Relaxed structures: I-4 Ni3P(110) on Pm-3m NiAl(110)

4 cells of Ni3P(110) on 9 of NiAl(110), with [001] along [2-21]; the film is strained by −0.7% and −3.1% in the plane and +2.2% along its normal. The learned potential PET-MAD placed the film on the substrate, for up to three pairs of terminations. DFT then relaxed up to 6 Å on each side of the interface, with the rest of the substrate held and the rest of the film rigid, and the same atoms of each slab alone.

The strained slab of I-4 Ni3P(110) alone (96 Ni and 32 P atoms), relaxed in r2SCAN+rVV10:
128
Lattice="2.8572 8.0815 0 -11.429 4.0408 0 0 0 25.6" pbc="T T F"
Ni -8.989 5.19 7.22
Ni -2.561 5.189 7.22
Ni -7.561 9.23 7.22
Ni -1.132 9.23 7.22
Ni -0.114 0.993 7.309
Ni -5.114 5.034 7.309
Ni 1.315 5.034 7.309
Ni -3.686 9.074 7.309
P -3.868 3.348 7.354
P -8.868 7.388 7.354
P -2.439 7.388 7.354
P -7.439 11.429 7.354
Ni -1.831 2.751 7.606
Ni -6.831 6.792 7.606
Ni -0.402 6.792 7.606
Ni -5.402 10.832 7.606
P -7.071 4.565 7.969
P -0.642 4.565 7.968
P -5.642 8.606 7.969
P 0.786 8.606 7.968
Ni -5.736 2.871 8.392
Ni 0.693 2.871 8.392
Ni -4.307 6.912 8.392
Ni 2.122 6.912 8.392
Ni -3.372 2.06 9.369
Ni -10.191 4.503 9.374
Ni -3.762 4.503 9.374
Ni -8.372 6.101 9.37
Ni -1.944 6.101 9.369
Ni -8.762 8.544 9.374
Ni -2.334 8.544 9.374
Ni -6.944 10.142 9.369
Ni -0.95 1.26 9.792
Ni -5.951 5.301 9.793
Ni 0.478 5.301 9.792
Ni -4.522 9.342 9.793
Ni -7.809 3.663 9.909
Ni -1.38 3.663 9.909
Ni -6.38 7.704 9.909
Ni 0.048 7.704 9.909
Ni -5.438 2.747 10.785
Ni -10.439 6.788 10.785
Ni -4.01 6.788 10.785
Ni -9.01 10.828 10.785
P -3.313 3.298 11.122
P -8.313 7.339 11.122
P -1.884 7.338 11.122
P -6.885 11.379 11.122
P -6.622 4.295 11.69
P -0.193 4.295 11.69
Ni -8.641 5.204 11.743
Ni -2.212 5.204 11.743
P -5.194 8.335 11.69
P 1.235 8.335 11.69
Ni -7.212 9.245 11.743
Ni -0.783 9.245 11.743
Ni -1.444 2.455 12.098
Ni -11.005 4.799 12.122
Ni -4.576 4.799 12.122
Ni -6.444 6.496 12.098
Ni -0.015 6.496 12.098
Ni -9.576 8.84 12.122
Ni -3.147 8.84 12.122
Ni -5.015 10.536 12.098
Ni -5.87 2.99 13.494
Ni 0.559 2.99 13.494
Ni -3.33 3.13 13.472
Ni -4.442 7.031 13.494
Ni 1.987 7.031 13.494
Ni -8.33 7.171 13.472
Ni -1.901 7.171 13.472
Ni -6.901 11.212 13.472
Ni -7.451 4.788 13.834
Ni -1.023 4.788 13.834
Ni -6.023 8.829 13.834
Ni 0.406 8.829 13.834
P -9.589 5.347 13.867
P -3.161 5.347 13.867
P -8.161 9.388 13.867
P -1.732 9.388 13.867
P -1.379 2.619 14.451
P -6.38 6.66 14.451
P 0.049 6.66 14.451
P -4.951 10.701 14.451
Ni -0.058 0.857 14.777
Ni -5.058 4.898 14.777
Ni 1.371 4.898 14.777
Ni -3.629 8.939 14.777
Ni -9.066 4.115 15.655
Ni -2.637 4.115 15.655
Ni -7.637 8.155 15.655
Ni -1.208 8.155 15.655
Ni -4.463 2.502 15.766
Ni -9.463 6.543 15.766
Ni -3.034 6.543 15.766
Ni -8.034 10.584 15.766
Ni -2.092 1.612 16.203
Ni -6.665 3.259 16.16
Ni -0.236 3.259 16.16
Ni -7.092 5.653 16.203
Ni -0.663 5.653 16.203
Ni -5.236 7.3 16.16
Ni 1.193 7.3 16.16
Ni -5.663 9.694 16.203
Ni 0.264 0.756 17.158
Ni -4.736 4.797 17.158
Ni 1.692 4.796 17.158
Ni -3.308 8.837 17.158
P -9.061 5.269 17.593
P -2.632 5.269 17.593
P -7.632 9.309 17.593
P -1.203 9.309 17.593
Ni -2.876 3.119 17.991
Ni -7.876 7.159 17.991
Ni -1.447 7.159 17.991
Ni -6.447 11.2 17.991
P -0.908 2.285 18.17
Ni -5.305 2.825 18.232
P -5.908 6.326 18.17
P 0.521 6.326 18.17
Ni -10.305 6.865 18.232
Ni -3.876 6.865 18.232
P -4.48 10.367 18.17
Ni -8.876 10.906 18.232
Ni -7.179 4.526 18.343
Ni -0.75 4.526 18.343
Ni -5.75 8.567 18.343
Ni 0.679 8.567 18.343
